Relaxed structures from a DFT study of B on Si's site next to a vacancy of Si in SiGe (F-43m)

They can include metastable forms and reference structures, such as a clean host or a free molecule. Learned potentials proposed many of the starting structures, and made any amorphous part.

A periodic cell (BGe128Si126, charge -1), relaxed in HSE06:
255
Lattice="-11.1025 11.1025 11.1025 11.1025 -11.1025 11.1025 11.1025 11.1025 -11.1025" pbc="T T T"
Ge 11.119 11.082 -8.323
Si 12.513 9.68 -6.955
Si 6.947 9.709 -6.941
Si 9.717 12.478 -6.938
Ge 8.336 5.557 -5.555
Ge 11.11 8.322 -5.552
Ge 5.55 8.333 -5.548
Ge 8.317 11.105 -5.541
Si 4.163 4.165 -4.163
Si 9.716 4.172 -4.157
Si 15.263 4.161 -4.161
Si 6.942 6.948 -4.163
Si 12.501 6.92 -4.181
Si 4.157 9.726 -4.159
Si 9.713 9.715 -4.164
Si 6.916 12.496 -4.149
Ge 8.327 2.774 -2.775
Ge 13.881 2.779 -2.767
Ge 5.55 5.558 -2.777
Ge 11.103 5.562 -2.772
Ge 8.314 8.349 -2.766
Ge 13.873 8.324 -2.781
Ge 2.77 8.358 -2.751
Ge 11.084 11.112 -2.769
Ge 8.289 13.893 -2.756
Ge 2.79 19.391 -2.756
Ge 5.511 11.129 -2.746
Si 9.709 1.384 -1.383
Si 15.269 1.383 -1.383
Si 1.396 4.165 -1.382
Si 6.935 4.167 -1.388
Si 12.486 4.166 -1.383
Si 4.164 6.952 -1.387
Si 9.704 6.954 -1.386
Si 6.915 9.747 -1.378
Si 12.48 9.72 -1.391
Si 4.076 12.509 -1.359
Si 9.687 12.51 -1.38
Si 1.407 15.178 -1.358
Si 6.88 15.298 -1.37
Si 4.195 17.983 -1.37
Si 1.407 20.79 -1.38
Si 1.396 9.763 -1.35
Ge 0.006 2.769 -0.001
Ge 5.547 2.772 -0.002
Ge 11.095 2.778 0.002
Ge 16.666 2.766 0.002
Ge 2.782 5.557 0.004
Ge 8.312 5.567 0.001
Ge 13.869 5.564 0.002
Ge 0.007 8.34 -0.004
Ge 5.518 8.366 0.006
Ge 11.063 8.369 0.004
Ge 8.22 11.211 0.017
Ge 5.238 14.134 -0.009
Ge 3.031 16.341 -0.009
Ge 0.109 19.323 0.017
Ge 2.627 11.242 0.124
Ge 0.139 13.73 0.124
B 1.384 12.487 1.335
Si 1.395 1.377 1.387
Si 6.93 1.379 1.386
Si 12.489 1.387 1.387
Si 18.066 1.365 1.385
Si -1.381 4.162 1.386
Si 4.164 4.164 1.392
Si 9.702 4.171 1.386
Si 15.274 4.172 1.385
Si 1.396 6.953 1.387
Si 6.917 6.965 1.386
Si 12.467 6.963 1.385
Si -1.333 9.77 1.384
Si 4.106 9.774 1.37
Si 9.652 9.78 1.385
Si 6.761 12.675 1.377
Si -1.328 15.208 1.37
Si 1.573 17.864 1.377
Si -1.323 20.755 1.385
Ge 5.338 16.441 2.632
Ge 0.143 11.246 2.657
Ge 5.549 -0.017 2.777
Ge 11.096 -0.006 2.77
Ge 16.661 -0.008 2.771
Ge -2.766 2.769 2.772
Ge 2.777 2.77 2.782
Ge 8.317 2.773 2.768
Ge 13.882 2.78 2.77
Ge 0.01 5.555 2.768
Ge 5.552 5.556 2.779
Ge 11.095 5.559 2.771
Ge 2.784 8.343 2.776
Ge 8.315 8.345 2.775
Ge -2.737 8.366 2.767
Ge 5.529 11.128 2.753
Ge 11.081 11.119 2.78
Ge 2.433 13.536 2.79
Ge -2.76 13.887 2.776
Ge 8.264 13.928 2.789
Ge 0.025 16.632 2.753
Ge -2.758 19.417 2.775
Ge 2.826 19.367 2.789
Si 1.385 9.76 4.121
Si -1.342 12.488 4.121
Si 4.145 12.501 4.141
Si 9.679 12.513 4.148
Si 1.399 15.247 4.141
Si 9.703 -4.164 4.174
Si 15.266 -4.162 4.166
Si 6.938 -1.399 4.174
Si 12.487 -1.398 4.153
Si 4.169 1.379 4.168
Si 9.705 1.385 4.153
Si 15.269 1.384 4.155
Si 1.385 4.164 4.167
Si 6.94 4.164 4.166
Si 12.487 4.167 4.155
Si -1.375 6.95 4.15
Si 4.163 6.946 4.165
Si 9.709 6.947 4.162
Si 6.928 9.741 4.152
Si 12.478 9.718 4.165
Si -4.157 15.265 4.165
Si -1.362 18.031 4.152
Ge 2.776 -0.015 5.55
Ge 13.874 -0.01 5.532
Ge 11.092 2.772 5.532
Ge 16.652 2.778 5.542
Ge 13.881 5.55 5.542
Ge -2.764 5.558 5.532
Ge 5.556 8.337 5.548
Ge 0.008 8.355 5.525
Ge -2.747 11.111 5.525
Ge 5.548 13.915 5.521
Ge 2.812 16.651 5.521
Ge 8.322 -5.554 5.568
Ge 13.874 -5.543 5.56
Ge 5.548 -2.78 5.568
Ge 11.1 -2.778 5.552
Ge 8.324 -0.003 5.552
Ge -0.009 2.774 5.558
Ge 5.559 2.771 5.56
Ge 2.776 5.554 5.552
Ge 8.333 5.55 5.555
Ge 11.105 8.317 5.562
Ge 2.766 11.098 5.559
Ge 8.322 11.111 5.55
Ge -5.549 13.879 5.552
Ge -0.004 13.869 5.559
Si 9.718 -6.932 6.95
Si 9.714 -1.388 6.941
Si 1.383 1.382 6.937
Si 12.47 1.368 6.903
Si -1.406 4.169 6.946
Si 4.165 4.163 6.94
Si 9.726 4.157 6.944
Si 15.261 4.159 6.93
Si 6.948 6.943 6.94
Si -4.149 6.954 6.906
Si 1.383 6.953 6.927
Si -6.934 9.697 6.946
Si -1.384 9.719 6.932
Si 4.172 9.716 6.946
Si 9.715 9.713 6.939
Si -4.15 12.486 6.927
Si 1.39 12.493 6.949
Si 6.92 12.501 6.921
Si 6.947 -4.155 6.952
Si 12.492 -4.146 6.956
Si 4.17 -1.384 6.95
Si 6.956 1.39 6.956
Si 12.496 6.916 6.954
Ge 5.552 -5.55 8.328
Ge 11.11 -5.549 8.337
Ge 8.33 -2.773 8.337
Ge 5.553 0.008 8.337
Ge 11.098 -0.004 8.327
Ge 13.848 2.746 8.276
Ge 2.773 2.774 8.325
Ge -5.532 5.571 8.279
Ge -0.01 5.563 8.323
Ge 5.558 5.55 8.326
Ge -2.773 8.329 8.319
Ge 2.774 8.327 8.328
Ge 8.348 8.314 8.337
Ge -5.54 11.093 8.323
Ge -0.002 11.101 8.331
Ge 5.562 11.104 8.331
Ge 11.112 11.085 8.334
Ge 8.324 13.874 8.322
Ge 8.358 2.771 8.351
Ge 11.129 5.511 8.357
Si 6.942 -6.94 9.716
Si 4.162 -4.161 9.716
Si 9.721 -4.158 9.722
Si 6.944 -1.381 9.722
Si 4.164 1.396 9.721
Si 1.38 4.165 9.708
Si 6.952 4.164 9.715
Si -1.409 6.933 9.722
Si 4.167 6.935 9.715
Si 9.747 6.915 9.724
Si -4.17 9.694 9.722
Si 1.383 9.709 9.72
Si 6.954 9.704 9.716
Si -6.937 12.482 9.708
Si 9.72 12.48 9.711
Si 9.763 1.396 9.753
Ge 8.332 -5.55 11.102
Ge 5.552 -2.77 11.102
Ge 2.769 0.006 11.101
Ge 8.339 0.007 11.098
Ge -0.017 2.789 11.107
Ge 5.557 2.783 11.106
Ge 2.772 5.547 11.101
Ge 8.366 5.518 11.109
Ge -2.82 5.572 11.125
Ge -5.531 8.283 11.125
Ge -0.012 8.321 11.104
Ge 5.567 8.312 11.103
Ge -8.314 11.086 11.107
Ge -2.781 11.091 11.104
Ge 2.778 11.096 11.105
Ge 8.369 11.063 11.106
Si 6.962 -4.14 12.487
Si 4.162 -1.38 12.488
Si 1.377 1.395 12.49
Si 6.952 1.396 12.489
Si -1.418 4.171 12.489
Si 4.164 4.165 12.495
Si 1.379 6.93 12.489
Si 6.964 6.917 12.489
Si -6.932 9.685 12.489
Si -1.403 9.699 12.499
Si 4.171 9.702 12.488
Si -4.24 6.863 12.579
Ge 5.566 -5.536 13.873
Ge 2.768 -2.766 13.874
Ge 5.555 0.011 13.87
Ge 2.77 2.778 13.884
Ge -0.017 5.549 13.88
Ge 5.556 5.552 13.882
Ge -2.803 8.3 13.876
Ge 2.773 8.317 13.871
Si -4.213 4.262 15.243
Si -6.84 6.89 15.244
Si 6.945 -6.94 15.257
Si 4.162 -4.157 15.257
Si 6.95 -1.374 15.253
Si 4.163 1.385 15.269
Si 1.379 4.169 15.271
Ge 5.558 -2.764 16.634
Ge 2.774 -0.009 16.661
Ge -0.016 2.776 16.652
Si 1.382 1.383 18.04
Ge 2.774 2.773 19.428

A periodic cell (BGe128Si126, charge -1, net moment 2 μB), relaxed in HSE06:
255
Lattice="-11.1025 11.1025 11.1025 11.1025 -11.1025 11.1025 11.1025 11.1025 -11.1025" pbc="T T T"
Ge 8.326 8.327 -8.326
Ge 11.099 11.101 -8.322
Si 6.937 9.716 -6.934
Si 9.706 12.489 -6.931
Ge 8.323 5.556 -5.554
Ge 11.1 8.327 -5.556
Ge 5.545 8.338 -5.539
Ge 8.311 11.108 -5.534
Ge 5.546 13.882 -5.54
Si 4.163 4.165 -4.163
Si 9.717 4.17 -4.171
Si 6.936 6.943 -4.161
Si 12.495 6.92 -4.192
Si 9.711 9.714 -4.162
Si 4.161 9.73 -4.142
Si 6.916 12.494 -4.133
Si 4.16 15.263 -4.144
Ge 2.775 2.775 -2.775
Ge 16.651 5.548 -2.788
Ge 5.547 5.557 -2.774
Ge 11.105 5.555 -2.782
Ge 8.318 8.335 -2.77
Ge 13.877 8.316 -2.792
Ge 11.096 11.105 -2.773
Ge 5.549 16.651 -2.754
Ge 2.767 8.356 -2.748
Ge 5.512 11.133 -2.72
Ge 2.776 13.879 -2.746
Ge 8.299 13.887 -2.747
Ge 2.785 19.402 -2.747
Si 6.939 4.166 -1.391
Si 12.49 4.163 -1.391
Si 18.039 4.164 -1.394
Si 4.159 6.948 -1.385
Si 9.712 6.943 -1.391
Si 15.266 6.937 -1.394
Si 6.927 9.727 -1.38
Si 12.489 9.708 -1.397
Si 9.704 12.493 -1.383
Si 1.39 20.807 -1.383
Si 1.398 9.762 -1.344
Si 4.124 12.526 -1.292
Si 1.423 15.226 -1.292
Si 6.887 15.249 -1.333
Si 4.147 17.99 -1.333
Ge 5.552 2.775 -0.002
Ge 11.1 2.778 -0.001
Ge 16.654 2.776 -0.002
Ge 2.772 5.555 0.001
Ge 8.318 5.562 0
Ge 13.878 5.552 -0.002
Ge 11.098 8.331 0
Ge 5.521 8.357 0.006
Ge 8.306 11.121 0.009
Ge 0.018 19.409 0.009
Ge 2.634 11.241 0.13
Ge 0.138 13.737 0.13
Ge 5.416 13.998 0.136
Ge 2.895 16.519 0.136
B 1.373 12.476 1.333
Si 1.386 1.385 1.387
Si 6.939 1.386 1.388
Si 12.491 1.389 1.388
Si 18.042 1.386 1.388
Si 4.162 4.165 1.388
Si 9.709 4.169 1.388
Si 15.272 4.17 1.389
Si 1.385 6.948 1.387
Si 12.488 6.94 1.388
Si 6.922 6.957 1.385
Si 9.706 9.723 1.388
Si -1.341 9.762 1.384
Si 4.109 9.763 1.372
Si 6.897 12.534 1.371
Si -1.339 15.212 1.372
Si 1.431 17.999 1.371
Si -1.38 20.809 1.388
Ge 0.137 11.24 2.648
Ge 5.425 16.528 2.617
Ge 2.451 13.553 2.746
Ge 13.877 -2.775 2.777
Ge 5.548 -0.006 2.773
Ge 11.1 -0.002 2.776
Ge 16.652 0.001 2.779
Ge -2.778 2.777 2.778
Ge 2.775 2.774 2.779
Ge 8.328 2.775 2.777
Ge 13.882 2.779 2.779
Ge 11.103 5.55 2.779
Ge 0 5.554 2.773
Ge 5.553 5.552 2.777
Ge 2.78 8.335 2.772
Ge 8.327 8.326 2.777
Ge -2.744 8.359 2.771
Ge 5.556 11.094 2.753
Ge 11.101 11.099 2.78
Ge -2.767 13.883 2.773
Ge 8.311 13.876 2.774
Ge -0.009 16.658 2.753
Ge 2.773 19.414 2.774
Si 1.378 9.755 4.111
Si -1.348 12.481 4.111
Si 4.15 12.492 4.104
Si 1.39 15.253 4.104
Si 6.893 15.292 4.1
Si 4.189 17.996 4.1
Si 15.266 -4.159 4.169
Si 1.391 -1.393 4.158
Si 6.936 -1.395 4.16
Si 12.49 -1.386 4.168
Si 4.168 1.386 4.167
Si 9.716 1.388 4.168
Si 15.265 1.389 4.17
Si -4.165 4.164 4.169
Si 1.382 4.164 4.166
Si 6.944 4.164 4.169
Si 12.491 4.163 4.17
Si -1.388 6.945 4.162
Si 4.161 6.941 4.161
Si 9.716 6.937 4.169
Si -4.158 9.715 4.162
Si 6.937 9.716 4.158
Si 12.489 9.707 4.172
Si -4.162 15.264 4.161
Si -1.387 18.04 4.158
Ge 5.541 -2.799 5.526
Ge 2.776 5.552 5.55
Ge 5.556 8.324 5.549
Ge 0.005 8.353 5.523
Ge -2.75 11.108 5.523
Ge 2.768 11.098 5.534
Ge 8.326 11.101 5.547
Ge -5.551 13.879 5.55
Ge -0.005 13.871 5.534
Ge 5.533 13.894 5.506
Ge 2.791 16.635 5.506
Ge 13.875 -5.542 5.56
Ge 11.097 -2.777 5.551
Ge 2.774 -0.002 5.55
Ge 8.325 -0.005 5.551
Ge 13.874 0.004 5.562
Ge -0.009 2.777 5.559
Ge 5.56 2.773 5.56
Ge 11.107 2.772 5.562
Ge 8.337 5.546 5.563
Ge 13.882 5.547 5.562
Ge -2.777 5.556 5.555
Ge -5.547 8.326 5.555
Ge 11.108 8.312 5.568
Si 6.936 -4.167 6.925
Si 4.166 -1.398 6.926
Si 9.716 -1.386 6.941
Si 1.385 1.387 6.94
Si 4.165 4.163 6.94
Si -4.169 6.934 6.95
Si 6.943 6.937 6.941
Si 1.386 6.953 6.922
Si -1.386 9.716 6.93
Si 4.169 9.718 6.931
Si 9.714 9.711 6.941
Si -4.15 12.489 6.922
Si 1.391 12.494 6.927
Si 6.92 12.496 6.91
Si 4.159 15.261 6.924
Si 12.49 -4.146 6.954
Si 6.956 1.388 6.954
Si 12.494 1.391 6.959
Si -1.403 4.164 6.952
Si 9.73 4.161 6.96
Si 12.493 6.917 6.969
Si -6.939 9.7 6.952
Ge 11.096 -5.55 8.322
Ge 8.323 -2.779 8.32
Ge 5.553 -0.006 8.322
Ge 11.1 -0.003 8.337
Ge 2.775 2.775 8.327
Ge 5.556 5.547 8.329
Ge -0.002 5.561 8.319
Ge -2.774 8.328 8.324
Ge 2.775 8.33 8.32
Ge 8.335 8.318 8.333
Ge -5.541 11.101 8.319
Ge 0.001 11.104 8.32
Ge 5.554 11.105 8.32
Ge 11.105 11.096 8.329
Ge -2.772 13.878 8.32
Ge 2.776 13.878 8.321
Ge 8.316 13.877 8.31
Ge 8.356 2.768 8.354
Ge 11.133 5.513 8.383
Si 12.487 -6.938 9.713
Si 9.714 -4.16 9.713
Si 6.942 -1.388 9.713
Si 4.165 1.385 9.713
Si 1.384 4.167 9.71
Si 6.948 4.159 9.717
Si -1.394 6.936 9.715
Si 4.166 6.939 9.711
Si 9.727 6.927 9.722
Si -4.167 9.709 9.715
Si 1.387 9.715 9.712
Si 6.943 9.712 9.712
Si -6.936 12.487 9.71
Si -1.388 12.49 9.712
Si 4.163 12.49 9.711
Si 9.708 12.489 9.706
Si 9.762 1.399 9.758
Ge 11.098 -8.328 11.099
Ge 8.326 -5.55 11.099
Ge 5.552 -2.776 11.099
Ge 11.104 -2.766 11.095
Ge 2.774 -0.004 11.099
Ge 8.337 0.001 11.095
Ge -0.006 2.779 11.103
Ge 5.555 2.772 11.103
Ge 8.357 5.521 11.109
Ge -2.791 5.553 11.101
Ge 2.774 5.552 11.101
Ge -5.55 8.311 11.101
Ge -0.004 8.326 11.1
Ge 5.561 8.318 11.102
Ge -8.323 11.097 11.103
Ge -2.777 11.099 11.1
Ge 2.778 11.1 11.102
Ge 8.331 11.098 11.103
Si 9.713 -6.939 12.49
Si 6.957 -4.145 12.49
Si 4.163 -1.389 12.49
Si 1.385 1.386 12.489
Si 6.948 1.386 12.49
Si -1.4 4.164 12.489
Si 4.164 4.162 12.49
Si -4.2 6.903 12.503
Si 1.386 6.939 12.491
Si 6.956 6.922 12.488
Si -6.939 9.702 12.489
Si -1.395 9.708 12.491
Si 4.169 9.71 12.49
Ge 5.563 -5.54 13.88
Ge 2.776 -2.777 13.881
Ge 5.554 0 13.876
Ge 2.774 2.775 13.881
Ge -0.006 5.549 13.875
Ge 5.552 5.553 13.88
Ge -2.793 8.31 13.871
Si 4.164 -4.164 15.272
Si -1.393 1.392 15.261
Si 4.163 1.383 15.269
Si 1.386 4.168 15.269
Si -1.396 6.936 15.263
Ge -2.799 5.542 16.629
Ge 2.777 -0.009 16.662
Ge -0.003 2.774 16.653
Si 1.387 1.385 18.042
Si -1.398 4.166 18.029

A periodic cell (BGe128Si126, charge -2, net moment 3 μB), relaxed in r2SCAN:
255
Lattice="-11.0935 11.0935 11.0935 11.0935 -11.0935 11.0935 11.0935 11.0935 -11.0935" pbc="T T T"
Ge 8.319 8.321 -8.317
Ge 8.318 13.865 -8.317
Si 9.709 6.939 -6.925
Si 6.933 9.708 -6.927
Ge 8.317 5.551 -5.542
Ge 11.089 8.334 -5.529
Ge 8.315 11.098 -5.534
Ge 5.551 13.863 -5.533
Si 9.708 4.161 -4.159
Si 6.933 6.943 -4.152
Si 12.482 6.934 -4.159
Si 4.163 9.711 -4.153
Si 9.704 9.727 -4.129
Si 6.935 12.482 -4.137
Si 4.181 15.251 -4.128
Ge 8.319 2.773 -2.772
Ge 5.535 5.547 -2.784
Ge 16.638 5.546 -2.782
Ge 11.09 5.553 -2.769
Ge 8.307 8.34 -2.753
Ge 5.544 11.09 -2.755
Ge 2.794 13.854 -2.753
Ge 8.318 13.864 -2.738
Si 4.163 1.385 -1.386
Si 6.929 4.164 -1.39
Si 12.486 4.16 -1.395
Si 4.16 6.937 -1.387
Si 9.703 6.946 -1.381
Si 15.249 6.934 -1.39
Si 1.39 9.708 -1.387
Si 12.464 9.72 -1.377
Si 1.4 15.25 -1.381
Si 6.951 9.75 -1.341
Si 4.203 12.498 -1.342
Si 9.66 12.516 -1.275
Si 6.971 15.207 -1.276
Ge 5.548 2.773 0.002
Ge 11.096 2.773 -0.003
Ge 16.639 2.774 -0.003
Ge 2.771 5.548 -0.003
Ge 8.315 5.553 0.001
Ge 13.86 5.554 0.002
Ge 0.001 8.319 -0.002
Ge 5.541 8.333 -0.006
Ge 11.065 8.35 0.015
Ge 2.787 11.088 -0.006
Ge 0.007 13.862 0.002
Ge 2.803 16.613 0.015
Ge 0.007 19.407 0.001
Ge 8.158 11.232 0.138
Ge 5.683 13.709 0.135
Si 1.391 1.381 1.386
Si 6.935 1.384 1.389
Si 12.48 1.384 1.387
Si 18.023 1.383 1.388
Si -1.388 4.159 1.387
Si 4.16 4.163 1.388
Si 9.707 4.163 1.386
Si 15.251 4.162 1.387
Si 1.392 6.94 1.389
Si 6.931 6.949 1.385
Si 12.467 6.947 1.386
Si -1.385 9.707 1.389
Si 4.198 9.744 1.4
Si 9.65 9.768 1.37
Si 1.402 12.478 1.385
Si 4.221 15.198 1.371
Si -1.384 15.254 1.386
Si 1.4 18.014 1.386
Si -1.385 20.798 1.387
Ge 5.68 11.226 2.595
Ge 2.777 -2.778 2.778
Ge -0.001 0 2.777
Ge 5.545 -0.005 2.777
Ge 11.091 -0.007 2.771
Ge 16.633 -0.006 2.775
Ge 2.772 2.774 2.776
Ge 8.32 2.774 2.777
Ge 13.867 2.772 2.776
Ge 0.001 5.548 2.774
Ge 5.549 5.554 2.771
Ge 11.094 5.55 2.779
Ge -2.774 8.319 2.776
Ge 2.79 8.337 2.764
Ge 8.319 8.342 2.771
Ge 0.007 11.096 2.771
Ge 11.077 11.107 2.767
Ge -2.773 13.867 2.777
Ge 2.795 13.866 2.771
Ge 0.004 16.642 2.779
Si 6.907 9.765 4.095
Si 4.219 12.455 4.094
Si 1.387 -1.388 4.165
Si 6.936 -1.395 4.157
Si 12.479 -1.395 4.159
Si -1.388 1.387 4.168
Si 4.154 1.385 4.166
Si 9.709 1.384 4.161
Si 15.254 1.387 4.167
Si -4.161 4.159 4.168
Si 1.384 4.16 4.166
Si 6.928 4.162 4.164
Si 12.486 4.163 4.168
Si -1.387 6.931 4.166
Si 4.163 6.944 4.158
Si 9.7 6.943 4.154
Si -4.163 9.702 4.166
Si 1.396 9.709 4.158
Si -1.385 12.475 4.164
Si 1.396 15.247 4.155
Si -4.163 15.257 4.161
Ge 5.544 -2.776 5.547
Ge 11.083 -2.806 5.514
Ge 16.633 -2.775 5.548
Ge 8.318 -0.005 5.545
Ge 13.864 -0.006 5.548
Ge 2.775 5.552 5.547
Ge 8.321 5.551 5.546
Ge 0.005 8.322 5.548
Ge 5.559 8.349 5.519
Ge 11.093 8.324 5.543
Ge 2.802 11.106 5.518
Ge 8.318 11.125 5.489
Ge 0.004 13.868 5.546
Ge 5.579 13.865 5.489
Ge 2.777 16.64 5.543
Ge 2.761 0.004 5.561
Ge -0.005 2.776 5.56
Ge 5.537 2.775 5.556
Ge 11.098 2.771 5.552
Ge -2.771 5.542 5.56
Ge 13.88 5.542 5.565
Ge -5.543 8.308 5.562
Ge -2.772 11.084 5.556
Si 6.937 -4.161 6.93
Si 12.477 -4.163 6.924
Si 4.157 -1.388 6.935
Si 9.709 -1.404 6.916
Si 6.932 1.385 6.935
Si 12.489 1.387 6.942
Si 4.142 4.159 6.949
Si 9.708 4.161 6.935
Si 1.383 6.93 6.939
Si 6.929 6.946 6.92
Si 12.481 6.936 6.935
Si -6.935 9.704 6.935
Si -1.389 9.689 6.949
Si 4.163 9.71 6.921
Si 9.696 9.732 6.901
Si -4.162 12.478 6.935
Si 1.399 12.476 6.92
Si 6.937 12.484 6.909
Si 4.185 15.243 6.901
Si 1.368 1.387 6.959
Si -1.392 4.155 6.957
Si -4.159 6.915 6.96
Ge 11.088 -5.551 8.31
Ge 2.763 -2.764 8.328
Ge 8.317 -2.772 8.319
Ge 13.863 -2.777 8.315
Ge 5.539 0.003 8.324
Ge 11.094 -0.011 8.31
Ge 2.742 2.783 8.35
Ge 8.32 2.773 8.322
Ge 0.001 5.547 8.336
Ge 11.1 5.544 8.325
Ge 5.544 5.554 8.315
Ge -8.311 8.31 8.328
Ge 2.777 8.323 8.314
Ge 8.323 8.333 8.303
Ge -5.544 11.086 8.324
Ge 0.007 11.091 8.315
Ge 5.552 11.099 8.306
Ge 11.093 11.092 8.311
Ge -8.319 13.865 8.318
Ge 2.786 13.869 8.303
Ge -0.039 0.04 8.383
Ge -5.506 5.509 8.384
Ge -2.764 8.288 8.351
Si 6.933 -6.935 9.7
Si 12.478 -6.933 9.703
Si 9.707 -4.161 9.704
Si 6.931 -1.383 9.708
Si 4.147 1.389 9.711
Si 9.71 1.382 9.704
Si 6.93 4.162 9.706
Si -6.92 6.918 9.717
Si 4.154 6.931 9.708
Si 9.707 6.94 9.699
Si -4.158 9.694 9.711
Si 1.384 9.7 9.708
Si 6.932 9.709 9.7
Si 12.48 9.703 9.703
Si -1.385 12.476 9.705
Si 4.162 12.478 9.7
Si 1.334 4.144 9.758
Si -1.402 6.88 9.758
Ge 11.094 -8.324 11.091
Ge 8.316 -5.546 11.091
Ge 5.535 -2.764 11.094
Ge 2.737 0.033 11.105
Ge 8.32 0.002 11.096
Ge 5.538 2.777 11.096
Ge 2.756 5.549 11.09
Ge 8.32 5.55 11.091
Ge -5.514 8.284 11.105
Ge 0.002 8.303 11.091
Ge 5.544 8.321 11.09
Ge -8.311 11.082 11.094
Ge -2.77 11.085 11.096
Ge 2.774 11.091 11.09
Ge 8.32 11.093 11.09
Ge -0.153 2.921 11.235
Ge -2.625 5.394 11.236
Si 6.927 -4.155 12.48
Si 4.139 -1.37 12.478
Si 1.325 1.439 12.468
Si 6.93 1.389 12.483
B -1.367 4.179 12.466
Si 4.144 4.16 12.481
Si -4.107 6.872 12.469
Si 1.343 6.89 12.495
Si 6.93 6.934 12.481
Si -6.917 9.686 12.477
Si -1.386 9.691 12.481
Si 4.148 9.695 12.482
Ge -2.592 2.955 13.704
Ge -0.143 5.404 13.722
Ge 5.546 -5.547 13.871
Ge 2.768 -2.769 13.871
Ge 5.541 -0.001 13.871
Ge 2.754 2.77 13.866
Ge -5.533 5.532 13.862
Ge 5.539 5.545 13.864
Ge -2.777 8.301 13.867
Ge 2.749 8.297 13.858
Si 1.374 -1.376 15.244
Si -1.414 1.451 15.18
Si -4.096 4.133 15.18
Si 1.331 4.17 15.203
Si -6.923 6.922 15.245
Si -1.377 6.879 15.203
Si 4.159 -4.159 15.259
Si 4.151 1.39 15.25
Si 4.151 6.933 15.252
Ge 2.77 -0.003 16.64
Ge -0.003 2.764 16.621
Ge 5.542 2.771 16.638
Ge -2.783 5.544 16.621
Ge 2.74 5.537 16.608
Si 1.385 1.391 18.023
Si -1.389 4.158 18.006
Si 4.142 4.163 18.009
Ge -2.774 2.774 19.4
Si -1.388 1.387 20.793
